Relaxed structures: P63mc BeO(10-10) on Pnnm FeAs2(010)

4 cells of BeO(10-10) on 3 of FeAs2(010), with [1-210] along [100]; the film is strained by −1.6% and −2.5% in the plane and +1.0% along its normal. The learned potential PET-MAD placed the film on the substrate, for up to three pairs of terminations. DFT then relaxed up to 6 Å on each side of the interface, with the rest of the substrate held and the rest of the film rigid, and the same atoms of each slab alone.

The strained slab of P63mc BeO(10-10) alone (56 Be and 56 O atoms), relaxed in r2SCAN+rVV10:
112
Lattice="0 5.2411 0 -8.5907 0 0 0 0 28" pbc="T T F"
O -8.449 1.962 6.56
O -4.154 1.963 6.56
O -8.449 4.583 6.56
O -4.154 4.583 6.56
Be -6.981 1.963 6.8
Be -2.686 1.963 6.8
Be -6.981 4.583 6.8
Be -2.686 4.583 6.8
Be -4.685 0.652 7.229
Be -0.39 0.652 7.229
Be -4.685 3.273 7.229
Be -0.39 3.273 7.229
O -6.317 0.652 7.322
O -2.022 0.652 7.322
O -6.317 3.273 7.322
O -2.022 3.273 7.322
O -8.462 0.652 8.896
Be -6.852 0.652 8.94
O -4.167 0.652 8.896
Be -2.557 0.652 8.94
O -8.462 3.273 8.896
Be -6.852 3.273 8.94
O -4.167 3.273 8.896
Be -2.557 3.273 8.94
O -6.315 1.963 9.699
Be -4.681 1.962 9.676
O -2.02 1.963 9.699
Be -0.386 1.962 9.676
O -6.315 4.583 9.699
Be -4.681 4.583 9.676
O -2.02 4.583 9.699
Be -0.386 4.583 9.676
O -8.464 1.961 11.243
O -4.169 1.961 11.243
O -8.464 4.582 11.243
O -4.169 4.582 11.243
Be -6.84 1.963 11.255
Be -2.545 1.963 11.255
Be -6.84 4.584 11.255
Be -2.545 4.584 11.255
Be -4.692 0.653 12.04
Be -0.397 0.653 12.04
Be -4.692 3.273 12.04
Be -0.397 3.273 12.04
O -6.316 0.651 12.053
O -2.021 0.651 12.053
O -6.316 3.272 12.053
O -2.021 3.272 12.053
O -8.464 0.651 13.595
Be -6.84 0.653 13.607
O -4.169 0.651 13.595
Be -2.545 0.653 13.607
O -8.464 3.272 13.595
Be -6.84 3.274 13.607
O -4.169 3.272 13.595
Be -2.545 3.274 13.607
O -6.316 1.962 14.404
Be -4.692 1.963 14.392
O -2.021 1.962 14.404
Be -0.397 1.963 14.392
O -6.316 4.582 14.404
Be -4.692 4.584 14.392
O -2.021 4.582 14.404
Be -0.397 4.584 14.392
O -8.464 1.961 15.946
O -4.169 1.961 15.946
O -8.464 4.582 15.946
O -4.169 4.582 15.946
Be -6.84 1.963 15.958
Be -2.545 1.963 15.958
Be -6.84 4.584 15.958
Be -2.545 4.584 15.958
Be -4.692 0.653 16.744
Be -0.397 0.653 16.744
Be -4.692 3.273 16.744
Be -0.397 3.273 16.744
O -6.316 0.651 16.756
O -2.021 0.651 16.756
O -6.316 3.272 16.756
O -2.021 3.272 16.756
O -8.46 0.653 18.294
Be -6.83 0.652 18.317
O -4.165 0.653 18.294
Be -2.535 0.652 18.317
O -8.46 3.273 18.294
Be -6.83 3.273 18.317
O -4.165 3.273 18.294
Be -2.535 3.273 18.317
Be -4.705 1.963 19.046
Be -0.41 1.963 19.046
Be -4.705 4.584 19.046
Be -0.41 4.584 19.046
O -6.313 1.962 19.097
O -2.018 1.962 19.097
O -6.313 4.583 19.097
O -2.018 4.583 19.097
O -8.459 1.962 20.66
O -4.164 1.962 20.66
O -8.459 4.583 20.66
O -4.164 4.583 20.66
Be -6.831 1.962 20.752
Be -2.535 1.962 20.752
Be -6.831 4.582 20.752
Be -2.535 4.582 20.752
Be -4.831 0.653 21.177
Be -0.536 0.653 21.177
Be -4.831 3.273 21.177
Be -0.536 3.273 21.177
O -6.3 0.651 21.43
O -2.005 0.651 21.43
O -6.3 3.272 21.43
O -2.005 3.272 21.43
